Relaxed structures from a DFT study of Ti on Mo's site in free-standing monolayer 2H-MoTe2

They can include metastable forms and reference structures, such as a clean host or a free molecule. Learned potentials proposed many of the starting structures, and made any amorphous part.

A slab (Mo35Te72Ti, charge -1, net moment 1 μB), relaxed in HSE06:
108
Lattice="21.0747 0 0 -10.5374 18.2512 0 0 0 20" pbc="T T F"
Te 3.519 2.025 8.209
Te 7.028 2.026 8.217
Te 10.537 2.027 8.211
Te 14.053 2.021 8.213
Te 0.007 2.066 8.23
Te -1.756 5.117 8.169
Te 1.759 5.089 8.212
Te 5.264 5.073 8.219
Te 8.78 5.071 8.212
Te 12.298 5.068 8.222
Te 15.814 5.071 8.213
Te -3.513 8.12 8.219
Te 0.002 8.121 8.217
Te 3.512 8.122 8.205
Te 7.022 8.114 8.216
Te 10.536 8.112 8.212
Te 14.05 8.113 8.211
Te 5.26 11.149 8.205
Te -5.264 11.154 8.209
Te -1.756 11.158 8.208
Te 1.752 11.156 8.213
Te 8.777 11.157 8.219
Te 12.297 11.152 8.217
Te -7.019 14.189 8.21
Te -3.511 14.195 8.216
Te -0.004 14.193 8.208
Te 3.505 14.189 8.217
Te 7.01 14.184 8.211
Te 10.543 14.192 8.209
Te -8.755 17.223 8.19
Te -5.26 17.236 8.211
Te -1.754 17.234 8.209
Te 1.749 17.235 8.219
Te 5.229 17.214 8.169
Te 8.752 17.213 8.229
Te 17.585 2.016 8.258
Mo 3.549 0.011 10
Mo 10.531 0.002 10
Mo 5.27 3.039 10
Mo 8.788 3.045 10
Mo 12.295 3.029 10
Mo 1.807 3.082 10
Mo 15.793 3.05 10
Mo -1.743 3.172 10.001
Mo -3.499 6.085 10
Mo -0.019 6.092 10
Mo 3.509 6.112 10
Mo 7.026 6.085 9.999
Mo 10.535 6.086 10
Mo 14.062 6.09 10
Mo -5.274 9.131 10
Mo -1.753 9.139 10
Mo 1.762 9.132 9.999
Mo 5.26 9.131 9.999
Mo 8.781 9.125 9.999
Mo 12.295 9.119 10
Mo -7.01 12.16 9.999
Mo -3.508 12.163 9.999
Mo -0.005 12.171 9.999
Mo 3.51 12.16 9.999
Mo 6.999 12.157 9.999
Mo 10.541 12.168 9.999
Mo 8.771 15.146 10
Mo -5.265 15.207 10
Mo -1.749 15.208 9.999
Mo 1.746 15.201 9.999
Mo 5.253 15.223 9.999
Mo 12.304 15.174 10
Ti -10.491 18.224 10
Mo -3.498 18.243 10
Mo 3.519 18.239 10
Mo 6.919 18.176 10
Te 17.585 2.015 11.743
Te 3.519 2.025 11.791
Te 7.028 2.026 11.782
Te 10.537 2.027 11.789
Te 14.053 2.021 11.788
Te 0.008 2.066 11.771
Te -1.756 5.117 11.831
Te 1.76 5.09 11.788
Te 5.264 5.073 11.78
Te 8.78 5.071 11.787
Te 12.298 5.068 11.778
Te 15.814 5.071 11.788
Te -3.513 8.12 11.78
Te 0.003 8.122 11.783
Te 3.512 8.122 11.794
Te 7.022 8.114 11.783
Te 10.536 8.113 11.787
Te 14.05 8.113 11.789
Te 5.26 11.149 11.794
Te -5.264 11.154 11.79
Te -1.756 11.158 11.791
Te 1.752 11.157 11.786
Te 8.776 11.157 11.78
Te 12.297 11.152 11.782
Te -7.019 14.189 11.789
Te -3.511 14.195 11.783
Te -0.004 14.193 11.791
Te 3.505 14.189 11.782
Te 7.009 14.183 11.788
Te 10.543 14.192 11.79
Te -8.755 17.223 11.811
Te -5.26 17.236 11.788
Te -1.754 17.233 11.79
Te 1.749 17.234 11.78
Te 5.228 17.213 11.831
Te 8.752 17.212 11.771

A slab (Mo35Te72Ti, charge -2), relaxed in HSE06:
108
Lattice="21.0747 0 0 -10.5374 18.2512 0 0 0 20" pbc="T T F"
Te 3.503 2.023 8.224
Te 7.021 2.02 8.218
Te 10.537 2.023 8.214
Te 14.053 2.021 8.218
Te 17.571 2.024 8.226
Te -0.001 2.059 8.218
Te -1.757 5.09 8.204
Te 1.756 5.088 8.205
Te 5.26 5.07 8.218
Te 8.778 5.067 8.215
Te 12.296 5.068 8.217
Te 15.813 5.071 8.219
Te -3.509 8.12 8.212
Te 0 8.118 8.216
Te 3.509 8.119 8.209
Te 7.021 8.113 8.214
Te 10.538 8.115 8.215
Te 14.054 8.114 8.215
Te -5.259 11.152 8.21
Te -1.752 11.155 8.21
Te 1.753 11.155 8.209
Te 5.261 11.152 8.207
Te 8.778 11.16 8.216
Te 12.299 11.16 8.218
Te -7.008 14.186 8.203
Te -3.506 14.191 8.216
Te 0.001 14.191 8.208
Te 3.508 14.192 8.213
Te 7.01 14.187 8.202
Te 10.538 14.207 8.223
Te -8.755 17.223 8.217
Te -5.253 17.227 8.203
Te -1.751 17.229 8.209
Te 1.751 17.23 8.209
Te 5.253 17.229 8.201
Te 8.756 17.224 8.216
Ti 0 0.001 10.001
Mo 5.268 3.042 10
Mo 8.782 3.038 9.998
Mo 12.291 3.037 9.999
Mo 15.804 3.043 10
Mo -1.78 3.1 10.002
Mo 1.78 3.097 10.001
Mo -3.506 6.105 10.001
Mo -0.001 6.097 10.001
Mo 3.506 6.105 9.999
Mo 7.022 6.086 9.998
Mo 10.536 6.084 9.998
Mo 14.052 6.087 10
Mo -5.263 9.13 10
Mo -1.756 9.136 10
Mo 1.757 9.135 9.999
Mo 5.262 9.13 9.997
Mo 8.778 9.127 9.997
Mo 12.297 9.126 9.999
Mo -7.002 12.163 9.999
Mo -3.503 12.161 9.999
Mo 0.001 12.167 9.998
Mo 3.505 12.162 9.997
Mo 7.004 12.163 9.997
Mo 10.537 12.168 9.998
Mo -8.743 15.161 10
Mo -5.258 15.203 10
Mo -1.746 15.204 9.998
Mo 1.748 15.203 9.997
Mo 5.258 15.204 9.997
Mo 8.745 15.162 9.999
Mo -6.964 18.244 10.001
Mo -3.497 18.233 9.999
Mo -0.001 18.243 9.998
Mo 3.498 18.235 9.998
Mo 6.964 18.243 10
Te 3.504 2.023 11.777
Te 7.022 2.02 11.78
Te 10.537 2.023 11.783
Te 14.052 2.02 11.78
Te 17.57 2.023 11.776
Te -0.001 2.058 11.785
Te -1.757 5.09 11.799
Te 1.757 5.089 11.796
Te 5.261 5.07 11.78
Te 8.778 5.068 11.781
Te 12.295 5.068 11.781
Te 15.812 5.071 11.782
Te -3.509 8.121 11.789
Te 0.001 8.12 11.784
Te 3.51 8.12 11.788
Te 7.021 8.114 11.781
Te 10.537 8.115 11.781
Te 14.053 8.114 11.784
Te -5.259 11.152 11.789
Te -1.751 11.156 11.788
Te 1.754 11.156 11.786
Te 5.261 11.152 11.786
Te 8.777 11.16 11.779
Te 12.298 11.16 11.779
Te -7.008 14.186 11.796
Te -3.505 14.192 11.782
Te 0.001 14.191 11.787
Te 3.508 14.192 11.781
Te 7.009 14.186 11.793
Te 10.538 14.206 11.775
Te -8.755 17.222 11.784
Te -5.252 17.227 11.796
Te -1.75 17.229 11.788
Te 1.751 17.229 11.786
Te 5.252 17.227 11.795
Te 8.755 17.223 11.784

A slab (Mo35Te72Ti, charge +1, net moment 3 μB), relaxed in rev-vdW-DF2:
108
Lattice="21.2289 0 0 -10.6145 18.3848 0 0 0 20" pbc="T T F"
Te 3.535 2.041 8.189
Te 7.079 2.041 8.192
Te 10.614 2.046 8.181
Te 14.15 2.042 8.192
Te 17.694 2.041 8.19
Te 0 2.091 8.207
Te -1.776 5.14 8.165
Te 1.776 5.14 8.164
Te 5.307 5.11 8.191
Te 8.845 5.107 8.192
Te 12.384 5.107 8.192
Te 15.922 5.11 8.192
Te -3.543 8.177 8.19
Te 0 8.177 8.198
Te 3.543 8.177 8.19
Te 7.079 8.169 8.181
Te 10.615 8.171 8.191
Te 14.15 8.169 8.182
Te -5.304 11.228 8.189
Te -1.766 11.237 8.185
Te 1.767 11.237 8.185
Te 5.305 11.228 8.19
Te 8.844 11.234 8.192
Te 12.386 11.234 8.192
Te -7.051 14.277 8.164
Te -3.533 14.296 8.198
Te 0.001 14.296 8.185
Te 3.534 14.296 8.199
Te 7.051 14.277 8.165
Te 10.615 14.304 8.19
Te -8.804 17.339 8.207
Te 8.804 17.34 8.207
Te -5.275 17.353 8.164
Te -1.761 17.364 8.189
Te 1.762 17.365 8.19
Te 5.275 17.353 8.165
Ti 0.001 0 9.999
Mo 10.615 0.012 10.001
Mo -1.804 3.143 9.999
Mo 1.804 3.143 9.999
Mo 5.303 3.063 10
Mo 8.851 3.059 10.001
Mo 12.378 3.06 10.001
Mo 15.925 3.062 10
Mo -3.532 6.133 10.001
Mo 0 6.117 10
Mo 3.532 6.133 10
Mo 7.074 6.135 10.001
Mo 10.615 6.129 10.001
Mo 14.154 6.135 10.001
Mo -1.775 9.201 10.001
Mo 1.775 9.201 10.001
Mo 5.318 9.187 10.001
Mo 8.839 9.19 10.001
Mo 12.39 9.191 10.001
Mo 15.912 9.186 10.001
Mo -3.534 12.247 10.001
Mo 3.535 12.247 10.001
Mo -7.069 12.259 10
Mo 0.001 12.257 10.001
Mo 7.069 12.259 10.001
Mo 10.615 12.261 10
Mo -8.794 15.251 9.999
Mo -5.316 15.326 10
Mo -1.758 15.322 10.001
Mo 1.759 15.322 10.001
Mo 5.318 15.327 10.001
Mo 8.795 15.251 9.999
Mo -6.99 18.376 9.999
Mo -3.537 18.377 10
Mo 3.537 18.377 10.001
Mo 6.991 18.376 10
Te 3.534 2.04 11.809
Te 7.078 2.041 11.809
Te 10.614 2.046 11.82
Te 14.15 2.042 11.809
Te 17.695 2.041 11.81
Te 0 2.091 11.791
Te -1.775 5.139 11.836
Te 1.776 5.139 11.835
Te 5.307 5.109 11.809
Te 8.845 5.107 11.81
Te 12.384 5.107 11.81
Te 15.922 5.109 11.809
Te -3.543 8.177 11.812
Te 0 8.176 11.804
Te 3.543 8.177 11.812
Te 7.08 8.169 11.82
Te 10.615 8.171 11.81
Te 14.15 8.169 11.82
Te -5.304 11.228 11.812
Te -1.766 11.237 11.817
Te 1.767 11.237 11.818
Te 5.305 11.228 11.813
Te 8.844 11.234 11.809
Te 12.386 11.234 11.81
Te -7.051 14.277 11.836
Te -3.533 14.297 11.804
Te 0 14.296 11.818
Te 3.534 14.297 11.804
Te 7.052 14.277 11.836
Te 10.615 14.305 11.809
Te -8.803 17.339 11.791
Te 8.804 17.34 11.792
Te -5.276 17.353 11.835
Te -1.761 17.365 11.812
Te 1.762 17.365 11.812
Te 5.276 17.353 11.836

A slab (Mo35Te72Ti, net moment 2 μB), relaxed in rev-vdW-DF2:
108
Lattice="21.2289 0 0 -10.6145 18.3848 0 0 0 20" pbc="T T F"
Te 3.539 2.043 8.196
Te 7.079 2.04 8.192
Te 10.615 2.042 8.188
Te 14.152 2.039 8.191
Te 17.694 2.042 8.199
Te 0.002 2.068 8.185
Te -1.77 5.124 8.173
Te 1.773 5.124 8.176
Te 5.307 5.111 8.192
Te 8.845 5.106 8.191
Te 12.385 5.106 8.193
Te 15.924 5.109 8.193
Te -3.538 8.175 8.19
Te 0.001 8.173 8.196
Te 3.538 8.177 8.189
Te 7.076 8.172 8.188
Te 10.614 8.172 8.193
Te 14.153 8.171 8.186
Te -5.304 11.233 8.19
Te -1.767 11.237 8.186
Te 1.766 11.237 8.188
Te 5.303 11.233 8.191
Te 8.842 11.235 8.192
Te 12.386 11.236 8.193
Te -7.063 14.29 8.172
Te -3.536 14.299 8.196
Te 0 14.296 8.187
Te 3.535 14.298 8.196
Te 7.06 14.287 8.175
Te 10.615 14.302 8.199
Te -8.824 17.353 8.185
Te -5.292 17.358 8.175
Te -1.765 17.361 8.188
Te 1.765 17.361 8.191
Te 5.29 17.355 8.175
Te 8.825 17.351 8.192
Ti 0.009 0.005 10.001
Mo 10.613 0.002 10.001
Mo -1.785 3.115 10
Mo 1.789 3.111 10
Mo 5.312 3.067 10
Mo 8.849 3.061 10
Mo 12.382 3.06 10
Mo 15.918 3.064 10
Mo -3.529 6.133 10
Mo -0.001 6.121 10
Mo 3.534 6.138 10
Mo 7.076 6.133 10
Mo 10.614 6.128 10
Mo 14.154 6.134 10
Mo -1.771 9.2 10
Mo 1.773 9.2 10.001
Mo 5.308 9.191 10.001
Mo 8.841 9.193 10.001
Mo 12.389 9.191 10
Mo 15.918 9.191 10
Mo -7.068 12.262 10
Mo -3.533 12.251 10
Mo -0.001 12.256 10.001
Mo 3.533 12.251 10.002
Mo 7.068 12.258 10.002
Mo 10.612 12.252 10.001
Mo -8.808 15.281 10
Mo -5.315 15.324 10
Mo -1.761 15.32 10
Mo 1.762 15.318 10.002
Mo 5.31 15.322 10.002
Mo 8.808 15.28 10.001
Mo -7.026 18.379 10
Mo -3.534 18.375 10
Mo 3.536 18.377 10.001
Mo 7.023 18.374 10.001
Te 3.538 2.043 11.804
Te 7.079 2.04 11.808
Te 10.615 2.042 11.813
Te 14.151 2.039 11.81
Te 17.694 2.042 11.803
Te 0.003 2.068 11.815
Te -1.77 5.124 11.827
Te 1.773 5.124 11.824
Te 5.307 5.111 11.809
Te 8.845 5.106 11.809
Te 12.385 5.106 11.808
Te 15.924 5.109 11.808
Te -3.538 8.175 11.81
Te 0.001 8.173 11.805
Te 3.538 8.176 11.813
Te 7.076 8.171 11.813
Te 10.615 8.172 11.808
Te 14.153 8.171 11.814
Te -5.304 11.233 11.81
Te -1.768 11.236 11.815
Te 1.766 11.237 11.815
Te 5.303 11.233 11.812
Te 8.842 11.235 11.811
Te 12.387 11.236 11.808
Te -7.062 14.29 11.828
Te -3.537 14.299 11.804
Te -0.001 14.296 11.815
Te 3.535 14.298 11.808
Te 7.061 14.288 11.828
Te 10.615 14.303 11.802
Te -8.823 17.353 11.816
Te -5.292 17.358 11.824
Te -1.765 17.361 11.813
Te 1.765 17.361 11.811
Te 5.29 17.356 11.827
Te 8.825 17.351 11.81

A slab (Mo35Te72Ti, charge -1, net moment 1 μB), relaxed in rev-vdW-DF2:
108
Lattice="21.2289 0 0 -10.6145 18.3848 0 0 0 20" pbc="T T F"
Te 3.542 2.042 8.184
Te 7.08 2.039 8.192
Te 10.615 2.04 8.192
Te 14.158 2.035 8.192
Te 17.713 2.03 8.224
Te 0.006 2.072 8.195
Te -1.767 5.14 8.159
Te 1.771 5.123 8.188
Te 5.304 5.108 8.2
Te 8.846 5.106 8.194
Te 12.389 5.104 8.2
Te 15.931 5.106 8.192
Te -3.537 8.178 8.196
Te 0.003 8.18 8.196
Te 3.538 8.18 8.187
Te 7.075 8.173 8.196
Te 10.615 8.171 8.194
Te 14.155 8.172 8.192
Te -5.302 11.236 8.19
Te -1.768 11.24 8.189
Te 1.766 11.238 8.193
Te 5.3 11.232 8.188
Te 8.843 11.239 8.201
Te 12.388 11.234 8.194
Te -7.076 14.296 8.192
Te -3.537 14.299 8.193
Te -0.003 14.297 8.19
Te 3.532 14.293 8.198
Te 7.064 14.291 8.19
Te 10.617 14.296 8.185
Te 5.279 17.345 8.161
Te 8.823 17.345 8.196
Te -8.837 17.358 8.169
Te -5.304 17.364 8.192
Te -1.768 17.358 8.19
Te 1.764 17.359 8.197
Mo 3.553 0.008 9.999
Mo 10.61 -0.002 10.002
Mo 1.814 3.099 9.998
Mo 5.311 3.056 10
Mo 8.849 3.063 10.002
Mo 12.386 3.053 10.002
Mo 15.916 3.067 10
Mo -1.756 3.159 9.998
Mo -3.525 6.131 10
Mo -0.013 6.133 10
Mo 7.079 6.13 10.002
Mo 10.615 6.128 10.002
Mo 14.164 6.131 10.002
Mo 3.533 6.152 10.001
Mo -5.308 9.196 10.002
Mo -1.767 9.204 10.002
Mo 1.774 9.199 10.003
Mo 5.302 9.196 10.003
Mo 8.846 9.191 10.003
Mo 12.386 9.189 10.002
Mo -7.066 12.249 10.001
Mo 3.535 12.249 10.004
Mo 7.054 12.25 10.003
Mo -3.534 12.255 10.002
Mo -0.003 12.259 10.003
Mo 10.623 12.258 10.002
Mo -5.303 15.318 10
Mo -1.766 15.317 10.002
Mo 1.76 15.313 10.003
Mo 5.296 15.33 10.002
Mo 8.839 15.266 10
Mo 12.383 15.303 9.999
Mo 7.001 18.326 9.999
Ti -10.592 18.373 9.998
Mo -3.527 18.38 10.001
Mo 3.542 18.373 10.001
Te 3.54 2.042 11.813
Te 7.079 2.039 11.809
Te 10.615 2.04 11.812
Te 14.159 2.036 11.81
Te 17.715 2.03 11.774
Te 0.006 2.072 11.801
Te -1.767 5.139 11.84
Te 1.77 5.121 11.812
Te 5.303 5.107 11.802
Te 8.846 5.106 11.811
Te 12.389 5.103 11.804
Te 15.931 5.105 11.81
Te -3.537 8.176 11.807
Te 0.002 8.178 11.807
Te 3.538 8.179 11.818
Te 7.075 8.172 11.81
Te 10.616 8.171 11.811
Te 14.156 8.171 11.812
Te -5.303 11.237 11.813
Te -1.769 11.239 11.815
Te 1.765 11.237 11.813
Te 5.301 11.232 11.819
Te 8.844 11.239 11.804
Te 12.388 11.235 11.81
Te -7.077 14.297 11.808
Te -3.538 14.299 11.81
Te -0.004 14.297 11.816
Te 3.533 14.294 11.809
Te 7.066 14.292 11.813
Te 10.617 14.299 11.815
Te 5.281 17.347 11.841
Te 8.824 17.345 11.802
Te -8.837 17.359 11.828
Te -5.306 17.365 11.808
Te -1.769 17.359 11.813
Te 1.765 17.36 11.808

A slab (Mo35Te72Ti, charge -2), relaxed in rev-vdW-DF2:
108
Lattice="21.2289 0 0 -10.6145 18.3848 0 0 0 20" pbc="T T F"
Te 3.526 2.035 8.202
Te 7.072 2.035 8.196
Te 10.615 2.038 8.194
Te 14.158 2.034 8.196
Te 17.704 2.035 8.202
Te 0.001 2.068 8.192
Te -1.767 5.126 8.179
Te 1.769 5.126 8.18
Te 5.298 5.107 8.196
Te 8.842 5.105 8.196
Te 12.387 5.105 8.195
Te 15.932 5.106 8.196
Te -3.534 8.179 8.188
Te 0.001 8.18 8.193
Te 3.535 8.179 8.189
Te 7.072 8.174 8.194
Te 10.615 8.176 8.196
Te 14.157 8.174 8.194
Te -5.298 11.235 8.189
Te -1.764 11.238 8.189
Te 1.766 11.238 8.189
Te 5.299 11.235 8.191
Te 8.841 11.244 8.197
Te 12.388 11.244 8.197
Te -7.059 14.291 8.18
Te -3.53 14.296 8.193
Te 0.001 14.295 8.189
Te 3.532 14.295 8.195
Te 7.06 14.291 8.181
Te 10.615 14.314 8.204
Te -8.823 17.351 8.192
Te -5.291 17.353 8.18
Te -1.764 17.356 8.189
Te 1.765 17.356 8.19
Te 5.292 17.352 8.181
Te 8.824 17.351 8.192
Ti 0.001 0 9.999
Mo -1.783 3.12 9.998
Mo 1.784 3.12 9.999
Mo 5.306 3.063 10
Mo 8.846 3.059 10
Mo 12.384 3.059 10
Mo 15.924 3.063 9.999
Mo -3.528 6.148 9.999
Mo 0.001 6.142 9.999
Mo 3.529 6.148 10
Mo 7.072 6.131 10
Mo 10.615 6.128 10
Mo 14.158 6.131 10
Mo -5.299 9.197 10
Mo -1.768 9.203 10
Mo 1.769 9.203 10.001
Mo 5.3 9.197 10.001
Mo 8.841 9.195 10.001
Mo 12.389 9.195 10
Mo -7.054 12.255 10
Mo -3.528 12.252 10
Mo 0 12.257 10.001
Mo 3.529 12.252 10.002
Mo 7.055 12.255 10.001
Mo 10.615 12.259 10.001
Mo -8.804 15.281 10
Mo -5.295 15.314 10
Mo -1.76 15.315 10.001
Mo 1.761 15.315 10.001
Mo 5.296 15.314 10.001
Mo 8.805 15.281 10
Mo -7.021 18.37 9.999
Mo -3.525 18.367 10
Mo 0.001 18.376 10.001
Mo 3.526 18.367 10
Mo 7.022 18.37 10
Te 3.525 2.035 11.796
Te 7.071 2.035 11.804
Te 10.615 2.038 11.807
Te 14.159 2.035 11.804
Te 17.705 2.036 11.796
Te 0 2.068 11.806
Te -1.767 5.125 11.818
Te 1.768 5.125 11.819
Te 5.298 5.106 11.804
Te 8.842 5.105 11.805
Te 12.388 5.105 11.805
Te 15.932 5.106 11.803
Te -3.534 8.178 11.811
Te 0 8.178 11.807
Te 3.534 8.178 11.812
Te 7.073 8.173 11.807
Te 10.615 8.175 11.805
Te 14.158 8.173 11.806
Te -5.298 11.235 11.811
Te -1.765 11.237 11.813
Te 1.765 11.237 11.813
Te 5.299 11.235 11.813
Te 8.842 11.244 11.805
Te 12.388 11.244 11.804
Te -7.059 14.292 11.82
Te -3.531 14.295 11.807
Te 0 14.295 11.813
Te 3.532 14.296 11.809
Te 7.06 14.292 11.821
Te 10.615 14.315 11.797
Te -8.823 17.352 11.807
Te -5.292 17.353 11.819
Te -1.764 17.357 11.812
Te 1.765 17.357 11.812
Te 5.293 17.354 11.82
Te 8.825 17.352 11.807
